Relaxed point defects in GaAlCu2O4 (C2/c)

Each is one defect in a periodic cell, named by the atoms that it adds and removes. Nearby atoms may have rearranged, and its site needn't be the most stable one. Unless it was free, the lattice is the bulk crystal's, which may come from another functional.

O in place of one Ga atom (Al12Cu24Ga11O49, charge -1), loosely relaxed in r2SCAN:
96
Lattice="2.8558 0 -9.6427 5.923 8.7288 0.0085 5.923 -8.7288 0.0085" pbc="T T T"
O 11.725 0.744 -9.236
O 9.704 -6.352 -9.053
O 3.783 -0.945 -8.955
O 9.609 -0.715 -8.968
O 9.62 5.081 -8.987
O 9.623 -3.645 -8.913
O 9.61 2.164 -8.884
Cu 5.47 -3.632 -8.455
Cu 5.464 2.202 -8.454
Al 8.457 -5.195 -8.428
Cu 11.402 -3.644 -8.397
Ga 8.416 -2.184 -8.433
Cu 11.392 -0.865 -8.402
Cu 5.479 -0.765 -8.389
Al 8.449 0.71 -8.421
Ga 8.413 3.646 -8.433
Al 8.458 6.573 -8.424
Cu 11.398 2.306 -8.326
O 7.252 -3.64 -7.941
O 7.263 -0.667 -7.862
O 7.251 2.109 -7.935
O 7.255 5.074 -7.862
O 13.08 -1.026 -7.83
O 7.16 -6.275 -7.749
O 8.934 -5.11 -6.56
O 8.926 0.678 -6.568
O 8.932 6.462 -6.56
O 8.925 -2.121 -6.493
O 8.922 3.67 -6.489
O 3.003 0.798 -6.332
Al 7.756 -6.565 -6.053
Ga 7.778 8.054 -6.092
Ga 7.728 -3.662 -6.027
Cu 4.769 -2.185 -6.036
Cu 10.71 -2.175 -5.993
Al 7.737 -0.716 -6.02
Cu 4.761 0.738 -5.973
Cu 10.672 0.734 -5.96
Ga 7.733 2.174 -6.021
Cu 4.769 3.637 -6.033
Cu 10.704 3.647 -5.988
Al 7.727 5.12 -6.017
O 6.552 -2.121 -5.531
O 6.556 0.678 -5.464
O 12.443 0.786 -5.502
O 6.551 3.676 -5.527
O 6.537 -5.104 -5.423
O 6.544 6.48 -5.433
O 8.208 -0.673 -4.164
O 8.201 5.126 -4.159
O 8.188 -6.47 -4.145
O 8.208 -3.663 -4.093
O 2.269 -0.79 -4.1
O 8.21 2.127 -4.093
Ga 7.017 -7.994 -3.6
Al 7.016 -5.1 -3.604
Cu 4.047 -3.62 -3.63
Cu 9.984 -3.649 -3.581
Ga 7.016 -2.174 -3.609
Cu 4.045 -0.722 -3.601
Cu 9.979 -0.717 -3.603
Al 6.999 0.714 -3.626
Cu 4.042 2.189 -3.641
Cu 9.99 2.173 -3.567
Ga 7.015 3.651 -3.608
Al 7.012 6.547 -3.604
O 5.84 -6.472 -3.068
O 5.825 -3.664 -3.119
O 11.754 -0.79 -3.11
O 5.827 -0.679 -3.059
O 5.83 2.132 -3.128
O 5.832 5.125 -3.049
O 7.485 -5.107 -1.78
O 7.493 0.677 -1.814
O 7.477 6.484 -1.766
O 7.494 -2.123 -1.684
O 1.61 0.786 -1.706
O 7.493 3.677 -1.686
Cu 9.325 0.735 -1.37
Ga 6.298 -3.657 -1.187
Cu 3.325 -2.175 -1.237
Cu 9.277 -2.25 -1.192
Al 6.311 -0.72 -1.202
Cu 3.375 0.742 -1.197
Ga 6.323 2.171 -1.193
Cu 3.333 3.621 -1.248
Cu 9.276 3.696 -1.196
Al 6.298 5.114 -1.191
Al 6.313 -6.556 -1.137
Ga 6.305 8.039 -1.09
O 11.07 0.786 -0.959
O 5.11 -2.12 -0.731
O 5.113 3.664 -0.731
O 5.103 -5.116 -0.647
O 5.153 0.679 -0.635
O 5.106 6.464 -0.64

O in place of one Ga atom (Al12Cu24Ga11O49, charge -3), loosely relaxed in r2SCAN:
96
Lattice="2.8558 0 -9.6427 5.923 8.7288 0.0085 5.923 -8.7288 0.0085" pbc="T T T"
O 13.258 0.935 -9.505
O 9.675 -6.379 -9.079
O 3.751 -0.929 -8.968
O 9.577 -0.681 -8.985
O 9.6 5.09 -8.994
O 9.603 -3.661 -8.917
O 9.573 2.122 -8.91
Cu 5.459 -3.637 -8.45
Cu 5.438 2.175 -8.458
Al 8.412 -5.231 -8.429
Cu 11.389 -3.649 -8.388
Ga 8.426 -2.182 -8.423
Cu 11.35 -0.817 -8.381
Cu 5.454 -0.748 -8.389
Al 8.41 0.706 -8.417
Ga 8.421 3.637 -8.421
Al 8.42 6.582 -8.422
Cu 11.348 2.261 -8.304
O 7.25 -3.629 -7.945
O 7.227 2.108 -7.924
O 7.253 5.058 -7.862
O 13.044 -1.052 -7.804
O 7.24 -0.672 -7.85
O 7.105 -6.239 -7.687
O 8.936 -5.106 -6.563
O 8.9 0.674 -6.568
O 8.932 6.448 -6.564
O 8.912 -2.119 -6.492
O 8.911 3.66 -6.487
O 2.996 0.802 -6.343
Al 7.75 -6.555 -6.051
Ga 7.771 8.05 -6.111
Ga 7.723 -3.662 -6.037
Cu 4.771 -2.201 -6.048
Cu 10.71 -2.179 -5.999
Al 7.727 -0.72 -6.011
Cu 4.757 0.736 -5.972
Cu 10.683 0.728 -6.033
Ga 7.725 2.169 -6.013
Cu 10.704 3.641 -5.984
Cu 4.774 3.651 -6.044
Al 7.725 5.112 -6.023
O 6.55 -2.12 -5.521
O 12.446 0.785 -5.502
O 6.552 3.669 -5.517
O 6.541 -5.077 -5.404
O 6.552 0.674 -5.449
O 6.548 6.452 -5.429
O 8.187 -6.463 -4.157
O 8.201 -0.672 -4.15
O 8.199 5.114 -4.156
O 8.205 -3.655 -4.089
O 2.267 -0.8 -4.117
O 8.201 2.118 -4.076
Cu 10.002 -0.757 -3.652
Cu 4.039 2.197 -3.67
Ga 7.01 -7.995 -3.627
Al 7.018 -5.087 -3.615
Cu 4.05 -3.642 -3.629
Cu 9.982 -3.624 -3.584
Ga 7.016 -2.173 -3.603
Cu 4.04 -0.737 -3.621
Al 7 0.709 -3.608
Cu 10.006 2.215 -3.605
Ga 7.017 3.643 -3.603
Al 7.012 6.535 -3.623
O 5.86 -6.455 -3.09
O 5.827 -3.658 -3.108
O 11.776 -0.806 -3.129
O 5.81 -0.69 -3.067
O 5.815 2.133 -3.139
O 5.83 5.118 -3.045
O 7.484 -5.094 -1.786
O 7.375 0.668 -1.773
O 7.477 6.463 -1.776
O 7.463 -2.116 -1.675
O 1.614 0.788 -1.747
O 7.457 3.666 -1.68
Al 6.354 -6.518 -1.179
Ga 6.279 -3.653 -1.176
Cu 3.316 -2.212 -1.227
Al 6.248 -0.726 -1.201
Cu 3.346 0.738 -1.198
O 11.121 0.768 -1.169
Ga 6.246 2.175 -1.2
Cu 9.242 3.616 -1.159
Cu 3.317 3.659 -1.232
Al 6.28 5.107 -1.188
Cu 9.246 -2.173 -1.145
Ga 6.364 7.992 -1.119
Cu 8.876 0.784 -0.757
O 5.099 -5.13 -0.665
O 5.09 -2.126 -0.72
O 5.091 3.674 -0.722
O 5.1 6.477 -0.651
O 5.087 0.672 -0.625

O in place of one Ga atom (Al12Cu24Ga11O49, charge -5), loosely relaxed in r2SCAN:
96
Lattice="2.8558 0 -9.6427 5.923 8.7288 0.0085 5.923 -8.7288 0.0085" pbc="T T T"
O 11.62 0.753 -9.23
O 9.694 -6.375 -9.069
O 3.78 -0.937 -8.972
O 9.534 -0.746 -8.97
O 9.595 5.1 -8.996
O 9.597 -3.672 -8.918
O 9.529 2.196 -8.882
Cu 5.445 2.158 -8.451
Al 8.465 -5.199 -8.426
Cu 5.456 -3.74 -8.416
Cu 11.387 -3.531 -8.362
Ga 8.409 -2.182 -8.428
Cu 11.378 -0.904 -8.37
Cu 5.47 -0.742 -8.396
Al 8.455 0.707 -8.416
Ga 8.391 3.647 -8.43
Al 8.467 6.57 -8.419
Cu 11.384 2.361 -8.3
O 7.262 -3.618 -7.927
O 7.219 2.095 -7.909
O 13.128 -1.055 -7.817
O 7.237 -0.657 -7.837
O 7.264 5.06 -7.847
O 7.205 -6.236 -7.725
O 8.914 0.676 -6.567
O 8.974 -5.084 -6.544
O 8.908 -2.117 -6.48
O 8.906 3.668 -6.474
O 8.967 6.434 -6.547
O 3.019 0.804 -6.334
Al 7.771 -6.549 -6.068
Cu 10.746 -2.142 -6.074
Cu 10.72 0.737 -6.084
Cu 10.744 3.614 -6.069
Ga 7.785 8.054 -6.118
Ga 7.748 -3.656 -6.027
Cu 4.797 -2.231 -6.039
Al 7.74 -0.715 -6.013
Cu 4.772 0.74 -5.97
Ga 7.743 2.174 -6.015
Cu 4.796 3.683 -6.028
Al 7.746 5.114 -6.015
O 6.562 -2.122 -5.516
O 6.556 0.678 -5.454
O 12.476 0.794 -5.506
O 6.563 3.68 -5.509
O 6.577 -5.08 -5.412
O 6.577 6.457 -5.428
O 8.204 -6.463 -4.155
O 8.189 -0.674 -4.168
O 8.215 -3.653 -4.076
O 2.282 -0.794 -4.117
O 8.191 2.127 -4.097
O 8.209 5.118 -4.144
Ga 7.009 -7.992 -3.611
Al 7.027 -5.096 -3.611
Cu 4.065 -3.661 -3.636
Cu 9.995 -3.606 -3.581
Ga 7.025 -2.167 -3.599
Cu 4.048 -0.745 -3.607
Cu 9.977 -0.657 -3.552
Al 6.998 0.714 -3.618
Cu 4.045 2.206 -3.638
Ga 7.022 3.643 -3.597
Al 7.021 6.547 -3.616
Cu 9.989 2.123 -3.525
O 5.876 -6.451 -3.095
O 5.842 -3.664 -3.119
O 11.791 -0.806 -3.142
O 5.816 -0.693 -3.064
O 5.823 2.142 -3.127
O 5.844 5.126 -3.05
O 7.482 -5.106 -1.78
O 7.424 0.668 -1.83
O 7.471 6.482 -1.772
O 7.47 -2.124 -1.677
O 1.632 0.79 -1.731
O 7.476 3.682 -1.68
Cu 9.3 0.707 -1.387
Cu 3.327 3.649 -1.254
Al 6.303 -6.567 -1.154
Ga 6.288 -3.661 -1.18
Cu 3.315 -2.204 -1.245
Al 6.305 -0.717 -1.184
Cu 3.373 0.745 -1.197
Ga 6.345 2.161 -1.166
Al 6.288 5.117 -1.189
Cu 9.255 -2.145 -1.131
Cu 9.255 3.598 -1.14
Ga 6.288 8.047 -1.101
O 11.099 0.786 -1.036
O 5.111 -5.125 -0.657
O 5.09 -2.135 -0.747
O 5.101 3.677 -0.747
O 5.131 0.676 -0.628
O 5.111 6.468 -0.648

O in place of one Ga atom (Al12Cu24Ga11O49, charge -2, atomic moments summing to 1 μB), relaxed in r2SCAN:
96
Lattice="2.8558 0 -9.6427 5.923 8.7288 0.0085 5.923 -8.7288 0.0085" pbc="T T T"
O 11.73 0.856 -9.283
O 9.685 -6.369 -9.053
O 3.784 -0.946 -8.967
O 9.597 -0.705 -8.975
O 9.616 5.082 -8.988
O 9.617 -3.651 -8.91
O 9.589 2.17 -8.873
Cu 5.45 2.176 -8.454
Al 8.452 -5.199 -8.421
Cu 5.466 -3.626 -8.444
Cu 11.398 -3.638 -8.388
Ga 8.423 -2.178 -8.431
Cu 5.481 -0.755 -8.403
Cu 11.411 -0.789 -8.425
Al 8.442 0.71 -8.42
Ga 8.4 3.647 -8.432
Al 8.459 6.577 -8.421
Cu 11.372 2.335 -8.271
O 7.253 -3.633 -7.938
O 7.26 -0.666 -7.855
O 7.239 2.106 -7.927
O 7.256 5.078 -7.857
O 13.102 -1.013 -7.836
O 7.156 -6.266 -7.728
O 8.939 -5.104 -6.554
O 8.923 0.676 -6.567
O 8.942 6.452 -6.557
O 8.926 -2.118 -6.493
O 8.918 3.666 -6.486
O 3.007 0.803 -6.331
Ga 7.786 8.054 -6.102
Al 7.761 -6.56 -6.045
Ga 7.733 -3.661 -6.025
Cu 4.778 -2.182 -6.036
Cu 10.718 -2.175 -6.003
Al 7.738 -0.717 -6.017
Cu 4.765 0.739 -5.97
Cu 10.679 0.729 -5.977
Ga 7.73 2.171 -6.02
Cu 4.776 3.642 -6.034
Cu 10.704 3.65 -5.982
Al 7.734 5.119 -6.016
O 6.559 -2.122 -5.526
O 6.558 0.676 -5.459
O 12.448 0.787 -5.501
O 6.556 3.675 -5.521
O 6.542 -5.095 -5.415
O 6.554 6.474 -5.439
O 8.207 -0.678 -4.162
O 8.201 5.12 -4.156
O 8.19 -6.469 -4.143
O 8.208 -3.665 -4.085
O 2.273 -0.793 -4.106
O 8.209 2.123 -4.09
Ga 7.016 -7.998 -3.602
Al 7.018 -5.102 -3.6
Cu 9.986 -3.655 -3.577
Cu 4.048 -3.625 -3.62
Ga 7.017 -2.176 -3.604
Cu 4.047 -0.727 -3.601
Cu 9.987 -0.731 -3.615
Al 6.998 0.709 -3.625
Cu 4.044 2.188 -3.637
Cu 9.996 2.177 -3.582
Ga 7.016 3.645 -3.605
Al 7.017 6.544 -3.611
O 5.845 -6.467 -3.077
O 5.829 -3.665 -3.113
O 11.765 -0.804 -3.127
O 5.827 -0.686 -3.059
O 5.833 2.129 -3.125
O 5.836 5.12 -3.049
O 7.479 -5.116 -1.772
O 7.481 0.666 -1.815
O 7.477 6.478 -1.769
O 7.49 -2.127 -1.678
O 1.609 0.783 -1.711
O 7.492 3.675 -1.682
Cu 9.321 0.7 -1.406
Ga 6.296 -3.663 -1.181
Cu 3.325 -2.182 -1.238
Cu 9.273 -2.249 -1.183
Al 6.305 -0.721 -1.198
Cu 3.371 0.743 -1.194
Ga 6.332 2.168 -1.186
Cu 3.329 3.616 -1.241
Cu 9.275 3.693 -1.192
Al 6.298 5.11 -1.19
Al 6.301 -6.568 -1.137
Ga 6.304 8.029 -1.101
O 11.067 0.767 -1.005
O 5.109 -2.124 -0.729
O 5.113 3.663 -0.732
O 5.1 -5.123 -0.644
O 5.148 0.684 -0.636
O 5.106 6.457 -0.642

O in place of one Ga atom (Al12Cu24Ga11O49, charge -4, atomic moments summing to 1 μB), relaxed in r2SCAN:
96
Lattice="2.8558 0 -9.6427 5.923 8.7288 0.0085 5.923 -8.7288 0.0085" pbc="T T T"
O 11.608 0.81 -9.163
O 9.702 -6.364 -9.064
O 3.795 -0.954 -8.977
O 9.556 -0.742 -8.98
O 9.605 5.089 -8.995
O 9.601 -3.664 -8.915
O 9.548 2.202 -8.881
Cu 5.455 2.168 -8.45
Al 8.465 -5.199 -8.426
Cu 5.461 -3.667 -8.439
Cu 11.391 -3.568 -8.371
Ga 8.414 -2.181 -8.432
Cu 11.39 -0.897 -8.4
Cu 5.483 -0.747 -8.4
Al 8.465 0.708 -8.419
Ga 8.386 3.646 -8.436
Al 8.469 6.57 -8.425
Cu 11.377 2.39 -8.286
O 7.254 -3.622 -7.933
O 7.232 2.096 -7.914
O 7.263 5.064 -7.851
O 13.125 -1.044 -7.838
O 7.253 -0.66 -7.845
O 7.188 -6.24 -7.733
O 8.923 0.675 -6.567
O 8.958 6.439 -6.552
O 8.959 -5.089 -6.547
O 8.916 -2.12 -6.486
O 8.916 3.667 -6.48
O 3.016 0.804 -6.34
Al 7.767 -6.555 -6.068
Ga 7.783 8.054 -6.125
Ga 7.741 -3.659 -6.027
Cu 4.79 -2.208 -6.042
Cu 10.724 -2.163 -6.018
Al 7.743 -0.716 -6.015
Cu 4.773 0.741 -5.98
Cu 10.7 0.734 -6.021
Ga 7.742 2.17 -6.017
Cu 10.713 3.641 -5.995
Cu 4.79 3.667 -6.032
Al 7.741 5.117 -6.018
O 6.561 -2.124 -5.523
O 6.559 0.677 -5.457
O 12.467 0.791 -5.509
O 6.563 3.678 -5.517
O 6.555 -5.09 -5.416
O 6.564 6.465 -5.436
O 8.197 -6.465 -4.157
O 8.192 -0.678 -4.169
O 8.204 5.12 -4.153
O 8.208 -3.661 -4.083
O 2.279 -0.794 -4.121
O 8.196 2.126 -4.096
Ga 7.017 -7.995 -3.612
Al 7.019 -5.103 -3.607
Cu 4.055 -3.645 -3.626
Cu 9.988 -3.623 -3.577
Ga 7.022 -2.172 -3.603
Cu 4.047 -0.741 -3.61
Cu 9.975 -0.666 -3.557
Al 7 0.71 -3.618
Cu 4.043 2.201 -3.64
Ga 7.019 3.644 -3.603
Al 7.017 6.549 -3.617
Cu 9.986 2.132 -3.536
O 5.862 -6.466 -3.083
O 5.835 -3.668 -3.119
O 11.784 -0.799 -3.133
O 5.818 -0.695 -3.065
O 5.826 2.138 -3.128
O 5.84 5.125 -3.054
O 7.482 -5.112 -1.781
O 7.444 0.663 -1.826
O 7.475 6.478 -1.776
O 7.478 -2.129 -1.682
O 1.632 0.786 -1.73
O 7.485 3.679 -1.686
Cu 9.301 0.703 -1.352
Cu 3.321 -2.2 -1.254
Cu 3.33 3.635 -1.258
Ga 6.294 -3.666 -1.183
Cu 9.264 -2.179 -1.158
Al 6.305 -0.72 -1.192
Cu 3.378 0.744 -1.196
Ga 6.346 2.16 -1.176
Cu 9.269 3.638 -1.172
Al 6.293 5.114 -1.195
Al 6.301 -6.579 -1.145
Ga 6.292 8.047 -1.104
O 11.09 0.776 -0.987
O 5.11 -5.125 -0.653
O 5.097 -2.136 -0.746
O 5.107 3.672 -0.748
O 5.141 0.679 -0.63
O 5.112 6.461 -0.65

O in place of one Al atom (Al11Cu24Ga12O49, charge -1), relaxed in r2SCAN:
96
Lattice="2.8558 0 -9.6427 5.923 8.7288 0.0085 5.923 -8.7288 0.0085" pbc="T T T"
O 9.739 -6.683 -9.081
O 11.665 3.62 -9.149
O 9.737 -3.489 -8.977
O 9.622 -0.643 -8.982
O 9.6 5.179 -8.971
O 3.698 -0.806 -8.911
O 9.604 2.091 -8.892
Cu 5.493 2.134 -8.465
Ga 8.467 -7.888 -8.421
Cu 11.431 -3.566 -8.402
Cu 5.443 -3.465 -8.386
Ga 8.466 -2.227 -8.418
Cu 5.479 -0.731 -8.398
Cu 11.398 -0.729 -8.443
Al 8.42 0.702 -8.423
Ga 8.464 3.646 -8.419
Al 8.42 6.546 -8.423
Cu 11.377 2.013 -8.311
O 13.178 -0.816 -7.926
O 7.255 -0.632 -7.854
O 7.267 2.151 -7.924
O 7.275 5.123 -7.851
O 7.127 -3.388 -7.804
O 7.127 -6.784 -7.709
O 8.922 0.688 -6.558
O 8.927 6.487 -6.561
O 8.941 -2.1 -6.47
O 3.017 0.744 -6.476
O 8.936 3.685 -6.488
O 8.917 -5.163 -6.355
Ga 7.775 -3.697 -6.063
Al 7.752 -6.519 -6.021
Cu 4.78 -2.169 -6.032
Cu 10.704 -2.183 -5.961
Al 7.731 -0.729 -6.009
Cu 4.779 0.73 -5.962
Cu 10.692 0.702 -6.013
Ga 7.74 2.167 -6.013
Cu 4.753 3.625 -6.016
Al 7.743 5.103 -6.012
Ga 7.729 8 -6.022
Cu 10.684 3.631 -5.891
O 6.543 -2.105 -5.484
O 12.455 0.721 -5.46
O 6.554 3.682 -5.536
O 6.56 6.477 -5.451
O 6.528 -5.153 -5.427
O 6.559 0.69 -5.446
O 8.208 -0.664 -4.151
O 8.209 5.122 -4.155
O 8.19 -6.533 -4.129
O 8.195 -3.68 -4.076
O 2.289 -0.813 -4.095
O 8.21 2.137 -4.082
Ga 7.019 -8.011 -3.595
Al 7.019 -5.114 -3.594
Cu 4.06 -3.662 -3.606
Cu 9.972 -3.643 -3.583
Ga 7.015 -2.188 -3.597
Cu 4.062 -0.727 -3.583
Cu 9.978 -0.75 -3.618
Al 7.021 0.707 -3.599
Cu 4.043 2.174 -3.633
Ga 6.992 3.64 -3.622
Al 7.022 6.524 -3.601
Cu 9.989 2.18 -3.548
O 5.846 -6.537 -3.068
O 5.837 -3.678 -3.126
O 11.752 -0.817 -3.102
O 5.828 2.128 -3.121
O 5.827 5.132 -3.051
O 5.832 -0.662 -3.044
O 7.521 -5.155 -1.766
O 7.48 -2.113 -1.702
O 1.565 0.729 -1.721
O 7.484 0.686 -1.748
O 7.482 3.683 -1.733
O 7.486 6.481 -1.747
Cu 3.345 -2.134 -1.252
Cu 9.303 3.625 -1.29
Al 6.306 -6.525 -1.155
Cu 9.252 -2.192 -1.178
Al 6.295 -0.728 -1.187
Cu 3.336 0.72 -1.189
Cu 9.267 0.67 -1.248
Ga 6.308 2.166 -1.192
Cu 3.356 3.625 -1.239
Al 6.301 5.106 -1.196
Ga 6.293 7.997 -1.178
Ga 6.298 -3.694 -1.114
O 5.13 -5.157 -0.924
O 5.102 -2.109 -0.717
O 11.02 0.748 -0.712
O 5.138 3.682 -0.7
O 5.111 0.688 -0.644
O 5.107 6.485 -0.647

O in place of one Al atom (Al11Cu24Ga12O49, charge -3), loosely relaxed in r2SCAN:
96
Lattice="2.8558 0 -9.6427 5.923 8.7288 0.0085 5.923 -8.7288 0.0085" pbc="T T T"
O 9.717 -6.708 -9.12
O 9.713 -3.485 -8.961
O 3.715 -0.853 -8.962
O 9.588 -0.624 -8.98
O 9.472 2.158 -8.98
O 9.606 5.107 -9.023
Cu 11.22 1.914 -8.71
Ga 8.556 -8.001 -8.496
Cu 11.395 -0.789 -8.469
Cu 5.461 2.158 -8.475
Al 8.451 6.498 -8.452
Cu 5.443 -3.557 -8.428
Cu 11.418 -3.572 -8.408
Ga 8.444 -2.216 -8.397
Cu 5.491 -0.757 -8.411
Al 8.384 0.718 -8.431
Ga 8.398 3.654 -8.442
O 12.804 1.458 -8.117
O 13.192 -0.924 -7.953
O 7.224 2.16 -7.913
O 7.274 5.114 -7.865
O 7.11 -3.371 -7.793
O 7.248 -0.608 -7.837
O 7.29 -5.935 -7.629
O 8.917 0.722 -6.571
O 2.981 0.82 -6.555
O 8.94 6.491 -6.586
O 8.927 -2.052 -6.455
O 8.944 3.693 -6.518
O 8.984 -5.027 -6.167
Ga 7.714 8.029 -6.083
Al 7.813 -6.402 -5.966
Ga 7.735 -3.63 -6.035
Cu 4.785 -2.156 -6.029
Cu 10.709 -2.151 -6.001
Al 7.723 -0.693 -6.003
Cu 4.768 0.768 -6.025
Cu 10.706 0.763 -6.04
Ga 7.75 2.188 -6.013
Cu 4.815 3.727 -5.958
Al 7.77 5.12 -6.027
Cu 10.708 3.671 -5.941
O 6.541 -2.061 -5.454
O 6.543 0.719 -5.45
O 12.491 0.812 -5.528
O 6.605 3.71 -5.532
O 6.569 6.495 -5.486
O 6.52 -5.062 -5.338
O 2.275 -0.779 -4.153
O 8.212 5.154 -4.17
O 8.182 -6.499 -4.104
O 8.187 -0.629 -4.144
O 8.198 2.149 -4.082
O 8.174 -3.621 -4.007
Ga 7.002 -7.981 -3.635
Al 6.998 -5.063 -3.556
Cu 4.054 -3.617 -3.603
Cu 9.964 -3.609 -3.58
Ga 6.995 -2.16 -3.559
Cu 4.043 -0.709 -3.609
Cu 9.964 -0.713 -3.639
Al 7.001 0.725 -3.605
Cu 4.036 2.204 -3.639
Cu 9.984 2.191 -3.575
Ga 7.03 3.663 -3.613
Al 7.021 6.542 -3.646
O 11.753 -0.807 -3.171
O 5.819 2.154 -3.151
O 5.837 -6.516 -3.078
O 5.814 -3.644 -3.066
O 5.836 5.143 -3.083
O 5.806 -0.64 -3.041
O 1.555 0.724 -1.764
O 7.439 0.705 -1.758
O 7.473 6.479 -1.791
O 7.462 -5.143 -1.744
O 7.458 -2.084 -1.672
O 7.441 3.681 -1.692
Cu 9.246 0.702 -1.26
Al 6.25 -6.525 -1.18
Cu 3.315 -2.185 -1.219
Cu 9.237 -2.169 -1.168
Al 6.272 -0.72 -1.177
Cu 3.307 0.696 -1.214
Ga 6.212 2.176 -1.24
Cu 9.235 3.609 -1.202
Cu 3.29 3.663 -1.226
Al 6.28 5.101 -1.225
Ga 6.295 7.975 -1.246
Ga 6.221 -3.705 -1.074
O 5.066 -5.182 -0.858
O 11.043 0.696 -0.81
O 5.077 -2.099 -0.701
O 5.065 0.677 -0.658
O 5.068 3.71 -0.745
O 5.111 6.474 -0.675

O in place of one Al atom (Al11Cu24Ga12O49, charge -2, atomic moments summing to 1 μB), loosely relaxed in r2SCAN:
96
Lattice="2.8558 0 -9.6427 5.923 8.7288 0.0085 5.923 -8.7288 0.0085" pbc="T T T"
O 9.744 -6.685 -9.086
O 11.608 3.592 -9.087
O 9.746 -3.484 -8.984
O 9.616 -0.645 -8.983
O 9.585 5.194 -8.982
O 3.69 -0.802 -8.912
O 9.59 2.072 -8.895
Cu 5.498 2.149 -8.469
Ga 8.474 -7.887 -8.419
Cu 11.438 -3.588 -8.407
Cu 5.447 -3.441 -8.407
Ga 8.472 -2.228 -8.418
Cu 5.475 -0.726 -8.394
Cu 11.394 -0.738 -8.438
Al 8.411 0.701 -8.423
Ga 8.48 3.648 -8.419
Al 8.416 6.546 -8.425
Cu 11.369 1.962 -8.306
O 13.176 -0.822 -7.924
O 7.254 -0.626 -7.85
O 7.269 2.155 -7.922
O 7.14 -3.375 -7.809
O 7.278 5.12 -7.849
O 7.132 -6.801 -7.708
O 8.922 0.688 -6.557
O 8.927 6.487 -6.561
O 8.946 -2.092 -6.466
O 3.021 0.736 -6.471
O 8.94 3.685 -6.489
O 8.922 -5.167 -6.363
Ga 7.78 -3.701 -6.078
Al 7.758 -6.52 -6.027
Cu 4.783 -2.163 -6.034
Cu 10.71 -2.187 -5.963
Al 7.733 -0.729 -6.01
Cu 4.786 0.725 -5.963
Cu 10.693 0.696 -6.007
Ga 7.741 2.169 -6.015
Cu 4.76 3.627 -6.015
Al 7.746 5.103 -6.012
Ga 7.732 7.998 -6.023
Cu 10.694 3.628 -5.909
O 6.547 -2.101 -5.483
O 12.459 0.719 -5.457
O 6.562 3.683 -5.533
O 6.534 -5.156 -5.431
O 6.564 0.691 -5.444
O 6.565 6.478 -5.45
O 8.208 5.126 -4.155
O 8.191 -6.536 -4.134
O 8.194 -3.677 -4.087
O 2.287 -0.813 -4.093
O 8.207 -0.661 -4.149
O 8.21 2.137 -4.082
Ga 7.02 -8.008 -3.595
Al 7.024 -5.112 -3.599
Cu 4.064 -3.659 -3.613
Cu 9.972 -3.641 -3.587
Ga 7.016 -2.19 -3.601
Cu 4.063 -0.729 -3.584
Cu 9.978 -0.748 -3.614
Al 7.021 0.708 -3.599
Cu 4.045 2.171 -3.633
Cu 9.992 2.188 -3.555
Ga 6.994 3.642 -3.619
Al 7.021 6.525 -3.601
O 5.849 -6.532 -3.069
O 5.843 -3.679 -3.126
O 11.753 -0.813 -3.102
O 5.831 2.125 -3.122
O 5.827 5.139 -3.052
O 5.834 -0.662 -3.045
O 7.524 -5.154 -1.776
O 7.477 -2.109 -1.706
O 1.562 0.73 -1.723
O 7.482 0.686 -1.749
O 7.468 3.687 -1.732
O 7.481 6.484 -1.748
Al 6.306 -6.515 -1.155
Cu 9.247 -2.187 -1.182
Cu 3.34 -2.137 -1.244
Al 6.292 -0.729 -1.189
Cu 3.332 0.719 -1.19
Cu 9.265 0.678 -1.244
Ga 6.306 2.168 -1.19
Cu 3.355 3.624 -1.231
Cu 9.289 3.634 -1.234
Al 6.294 5.108 -1.196
Ga 6.291 8 -1.177
Ga 6.297 -3.697 -1.114
O 5.135 -5.155 -0.918
O 5.102 -2.108 -0.721
O 11.021 0.753 -0.715
O 5.137 3.682 -0.697
O 5.1 6.495 -0.652
O 5.107 0.683 -0.649
